Relaxed structures from a DFT study of these cases:
- cleavage on the (111) plane of NiAl (Pm-3m)
- the (111) surface of NiAl (Pm-3m)

They can include metastable forms, forms that only their symmetry keeps from distorting, and reference structures, such as a clean host or a free molecule. Many lattices were held, and may come from another functional. Learned potentials proposed many of the starting structures, and made any amorphous part.

A slab (10 Al and 10 Ni atoms), relaxed in r2SCAN with the first 6 atoms held:
20
Lattice="4.0453 0 0 2.0226 3.5033 0 0 0 28.2" pbc="T T F"
Ni 2.023 1.168 12.03
Al 0 0 12.856
Ni 4.045 2.336 13.682
Al 2.023 1.168 14.507
Ni 0 0 15.333
Al 4.045 2.336 16.159
Al 4.045 2.341 6.293
Ni 2.021 1.174 7.134
Al 4.046 0.005 7.798
Ni 4.048 2.34 8.721
Al 2.027 1.171 9.55
Ni 0.008 0.002 10.348
Al 4.049 2.337 11.199
Ni 2.022 1.166 16.982
Al 4.042 0 17.838
Ni 4.041 2.336 18.65
Al 2.016 1.168 19.423
Ni 4.035 0.001 20.362
Al 4.037 2.337 21.182
Ni 2.015 1.169 21.684

A slab (20 Al and 20 Ni atoms), relaxed in r2SCAN with the first 12 atoms held:
40
Lattice="4.0453 0 0 0 7.0066 0 0 0 28.2" pbc="T T F"
Ni 2.023 1.168 12.03
Ni 0 4.671 12.03
Al 0 0 12.856
Al 2.023 3.503 12.856
Ni 0 2.336 13.682
Ni 2.023 5.839 13.682
Al 2.023 1.168 14.507
Al 0 4.671 14.507
Ni 0 0 15.333
Ni 2.023 3.503 15.333
Al 0 2.336 16.159
Al 2.023 5.839 16.159
Al 0 2.333 6.292
Al 2.023 5.837 6.292
Ni 2.023 1.165 7.133
Ni 0 4.668 7.133
Al 2.023 3.501 7.797
Al 0 7.005 7.797
Ni 0 2.334 8.72
Ni 2.023 5.837 8.72
Al 2.023 1.167 9.55
Al 0 4.67 9.55
Ni 0 0 10.347
Ni 2.023 3.503 10.347
Al 0 2.335 11.199
Al 2.023 5.839 11.199
Ni 2.023 1.168 16.983
Ni 0 4.671 16.983
Al 0 0 17.838
Al 2.023 3.504 17.838
Ni 0 2.336 18.652
Ni 2.023 5.839 18.652
Al 2.023 1.168 19.425
Al 0 4.671 19.425
Ni 0 0 20.364
Ni 2.023 3.503 20.364
Al 0 2.336 21.184
Al 2.023 5.839 21.184
Ni 2.023 1.168 21.688
Ni 0 4.671 21.688

A slab (20 Al and 20 Ni atoms), relaxed in r2SCAN with the first 10 atoms held:
40
Lattice="4.0453 0 0 0 7.0066 0 0 0 29" pbc="T T F"
Ni 0 2.335 12.855
Ni 2.022 5.839 12.855
Al 2.022 1.168 13.681
Al 0 4.671 13.681
Ni 0 0 14.507
Ni 2.022 3.503 14.507
Al 0 2.335 15.332
Al 2.022 5.839 15.332
Ni 2.022 1.168 16.158
Ni 0 4.671 16.158
Ni 2.022 1.141 6.55
Al 0 6.934 7.014
Al 2.022 3.481 7.054
Ni 0 2.28 7.881
Ni 2.022 5.816 7.908
Al 0 4.637 8.614
Al 2.022 1.133 8.797
Ni 2.022 3.503 9.503
Ni 0 6.943 9.547
Al 0 2.317 10.353
Al 2.022 5.804 10.364
Ni 2.022 1.134 11.216
Ni 0 4.652 11.174
Al 2.022 3.49 12.009
Al 0 6.991 12.022
Al 0 0.013 17.005
Al 2.022 3.518 16.991
Ni 0 2.369 17.798
Ni 2.022 5.858 17.84
Al 0 4.706 18.649
Al 2.022 1.187 18.661
Ni 0 0.001 19.51
Ni 2.022 3.566 19.466
Al 0 2.37 20.216
Al 2.022 5.872 20.399
Ni 2.022 1.223 21.132
Ni 0 4.694 21.105
Al 0 0.022 21.959
Al 2.022 3.576 22
Ni 0 2.362 22.463
